Relaxed structures from a DFT study of gaseous SnCl3(OAc); name: (acetato)trichlorotin

They can include metastable forms and fragments. An ion may have rearranged or come apart. Learned potentials proposed many of the starting structures.

The neutral form of SnCl3(OAc) (2 C, 3 Cl, 3 H, 2 O and 1 Sn atoms, singlet), relaxed in ωB97X-D3(BJ):
11
pbc="F F F"
Sn -0.068 -1.903 -0.189
Cl -2.043 -3.071 -0.309
Cl 0.929 -2.743 1.684
Cl 0.943 -2.36 -2.183
O -1.005 -0.053 -0.014
C 0.092 0.628 0.056
C 0.024 2.111 0.206
O 1.162 -0.014 0
H -0.435 2.34 1.17
H -0.619 2.521 -0.573
H 1.02 2.543 0.153

The cation of SnCl3(OAc) (2 C, 3 Cl, 3 H, 2 O and 1 Sn atoms, charge +1, doublet), relaxed in ωB97X-D3(BJ):
11
pbc="F F F"
Sn -0.304 -2.297 -0.222
Cl -2.434 -2.969 -0.201
Cl 0.946 -2.718 1.596
Cl 0.803 -2.374 -2.174
O -0.561 -0.219 -0.021
C 0.316 0.671 0.065
C -0.007 2.126 0.204
O 1.559 0.405 0.041
H -0.598 2.232 1.118
H -0.611 2.401 -0.664
H 0.891 2.741 0.257

The anion of SnCl3(OAc) (2 C, 3 Cl, 3 H, 2 O and 1 Sn atoms, charge -1, doublet), relaxed in ωB97X-D3(BJ):
11
pbc="F F F"
Sn 0.102 -2.15 -0.204
Cl -2.063 -3.179 -0.301
Cl 0.503 -2.371 2.234
Cl 0.505 -1.903 -2.64
O -0.698 -0.227 -0.019
C 0.336 0.554 0.052
C 0.025 2.025 0.191
O 1.486 0.121 0.011
H -0.556 2.182 1.102
H -0.588 2.344 -0.655
H 0.947 2.604 0.229

The neutral form of SnCl2(OAc) (2 C, 2 Cl, 3 H, 2 O and 1 Sn atoms, doublet), relaxed in ωB97X-D3(BJ):
10
pbc="F F F"
Sn 1.193 -0.525 -1.816
Cl 3.212 -0.774 -0.698
Cl 1.461 1.118 -3.476
O -0.251 -1.363 -0.202
C -0.391 -0.179 0.194
C -1.222 0.168 1.388
O 0.217 0.756 -0.44
H -1.847 1.031 1.158
H -0.547 0.45 2.199
H -1.826 -0.684 1.693

The cation of SnCl2(OAc) (2 C, 2 Cl, 3 H, 2 O and 1 Sn atoms, charge +1, singlet), relaxed in ωB97X-D3(BJ):
10
pbc="F F F"
Sn 1.439 -0.151 -1.462
Cl 3.483 -0.79 -0.87
Cl 0.922 0.328 -3.57
O -0.076 -1.06 -0.395
C -0.291 0.026 0.26
C -1.316 0.134 1.318
O 0.471 1.013 -0.061
H -1.793 1.113 1.266
H -0.801 0.062 2.281
H -2.038 -0.675 1.232

The anion of SnCl2(OAc) (2 C, 2 Cl, 3 H, 2 O and 1 Sn atoms, charge -1, singlet), relaxed in ωB97X-D3(BJ):
10
pbc="F F F"
Sn 0.721 -0.592 -2.358
Cl 2.979 -0.695 -1.417
Cl 0.965 1.627 -3.407
O -0.364 -1.676 0.212
C -0.405 -0.453 0.314
C -0.884 0.221 1.589
O -0.048 0.376 -0.615
H -1.651 0.96 1.352
H -0.043 0.753 2.04
H -1.27 -0.521 2.289
